Relaxed surfaces of Zr3N2Cl6Mg (P3m1)

Miller indices refer to the conventional cell with roughly a = 3.5 Å, c = 21.5 Å. A slab's termination, or an adsorbate's site, needn't be the most stable one. Unless it was free, the lattice is the bulk crystal's, which may come from another functional.

A (0001) slab (6 Cl, 1 Mg, 2 N and 3 Zr atoms), relaxed in r2SCAN+rVV10 with the first 4 atoms held:
12
Lattice="3.5585 0 0 -1.7792 3.0817 0 0 0 33.4095" pbc="T T F"
Cl 0 0 13.805
Cl 1.779 1.027 16.813
Zr 0 0 18.454
Cl 1.779 1.027 20.096
Cl 0 0 7.499
Zr 1.779 1.027 9.32
N 0 2.054 9.788
N 1.779 1.027 11.515
Zr 0 2.054 11.977
Cl 0 2.054 23.155
Mg 0 0 24.547
Cl 1.779 1.027 25.94
